Relaxed structures: P21/m HfTe3(001) on F-43m CdTe(110)

4 cells of HfTe3(001) on 3 of CdTe(110), with [010] along [1-1-2]; the film is strained by +1.7% and −4.2% in the plane and +0.6% along its normal. The learned potential PET-MAD placed the film on the substrate, for up to three pairs of terminations. DFT then relaxed up to 6 Å on each side of the interface, with the rest of the substrate held and the rest of the film rigid, and the same atoms of each slab alone.

The strained slab of P21/m HfTe3(001) alone (16 Hf and 48 Te atoms), relaxed in r2SCAN+rVV10:
64
Lattice="4.6152 6.5269 0 -9.2304 6.5269 0 0 0 30.24" pbc="T T F"
Te -0.106 3.122 6.652
Te -2.37 4.732 6.712
Te -4.721 6.385 6.652
Te 2.202 6.385 6.653
Te -6.985 7.996 6.713
Te -0.062 7.996 6.711
Te -2.413 9.648 6.654
Te -4.677 11.259 6.711
Hf -2.38 2.288 8.395
Hf -6.995 5.551 8.396
Hf -0.072 5.551 8.395
Hf -4.687 8.815 8.396
Te -0.074 0.658 9.587
Te -4.689 3.921 9.587
Te 2.234 3.921 9.587
Te -2.382 7.185 9.587
Te -1.225 3.919 10.549
Te -5.841 7.182 10.55
Te 1.082 7.182 10.549
Te -3.533 10.446 10.55
Hf 1.081 2.289 11.754
Hf -3.535 5.553 11.754
Hf 3.388 5.553 11.754
Hf -1.227 8.816 11.754
Te -1.181 1.492 13.433
Te -3.563 3.077 13.395
Te -5.796 4.755 13.433
Te 1.126 4.755 13.433
Te -8.179 6.34 13.395
Te -1.256 6.34 13.395
Te -3.489 8.019 13.433
Te -5.871 9.604 13.395
Te -1.234 3.879 16.8
Te -5.85 7.143 16.8
Te 1.073 7.143 16.8
Te -3.542 10.406 16.8
Te 1.147 2.278 16.868
Te -3.468 5.541 16.868
Te 3.455 5.541 16.868
Te -1.161 8.805 16.868
Hf -3.487 3.063 18.495
Hf -8.102 6.327 18.495
Hf -1.179 6.327 18.495
Hf -5.794 9.59 18.495
Te -1.177 1.438 19.699
Te -5.793 4.702 19.699
Te 1.13 4.702 19.699
Te -3.485 7.965 19.699
Te -2.333 4.699 20.672
Te -6.948 7.963 20.672
Te -0.025 7.963 20.672
Te -4.64 11.226 20.672
Hf -0.03 3.073 21.876
Hf -4.645 6.337 21.876
Hf 2.278 6.337 21.876
Hf -2.338 9.6 21.876
Te -0.045 0.617 23.529
Te -2.311 2.26 23.541
Te -4.661 3.88 23.529
Te 2.262 3.88 23.529
Te -6.926 5.523 23.541
Te -0.003 5.523 23.541
Te -2.353 7.144 23.529
Te -4.618 8.787 23.541
